Relaxed structures: Pa-3 PdAs2(110) on F-43m BAs(110)

1 cell of PdAs2(110) on 3 of BAs(110), with [001] along [1-1-2]; the film is strained by −2.6% and −2.6% in the plane and +2.4% along its normal. The learned potential PET-MAD placed the film on the substrate, for up to three pairs of terminations. DFT then relaxed up to 6 Å on each side of the interface, with the rest of the substrate held and the rest of the film rigid, and the same atoms of each slab alone.

The strained slab of Pa-3 PdAs2(110) alone (24 As and 12 Pd atoms), relaxed in r2SCAN+rVV10:
36
Lattice="3.3803 4.7805 0 -6.7606 4.7805 0 0 0 25.92" pbc="T T F"
As -1.73 5.808 6.49
As 0.986 2.323 7.397
Pd -4.296 3.195 7.648
As 0.167 4.661 7.631
Pd -1.071 1.107 7.69
As -3.082 5.213 8.433
As -3.077 8.798 8.496
Pd -4.439 7.034 9.591
As -1.501 2.277 9.726
Pd -1.029 4.664 9.804
As -0.5 7.048 9.822
As -5.727 5.152 10.567
As 1.081 3.978 10.873
As -3.171 6.981 11.845
Pd -1.001 1.036 11.863
Pd -4.415 3.478 11.892
As -2.303 4.762 11.918
As 0.27 2.903 12.874
As 0.27 6.489 13.046
As 2.89 4.652 14.024
Pd -4.38 7.023 14.038
As -4.861 4.581 14.091
Pd -1.052 4.658 14.063
As -2.372 2.826 15.061
As -2.354 6.374 15.371
Pd -1.025 1.054 16.109
As 1.056 2.333 16.12
As 0.271 4.592 16.197
Pd -4.396 3.455 16.363
As -3.17 5.34 17.468
As -3.176 8.895 17.545
As -1.404 2.279 18.271
Pd -0.92 4.693 18.28
Pd -4.681 7.102 18.31
As -0.465 7.04 18.571
As 0.326 0.929 19.419
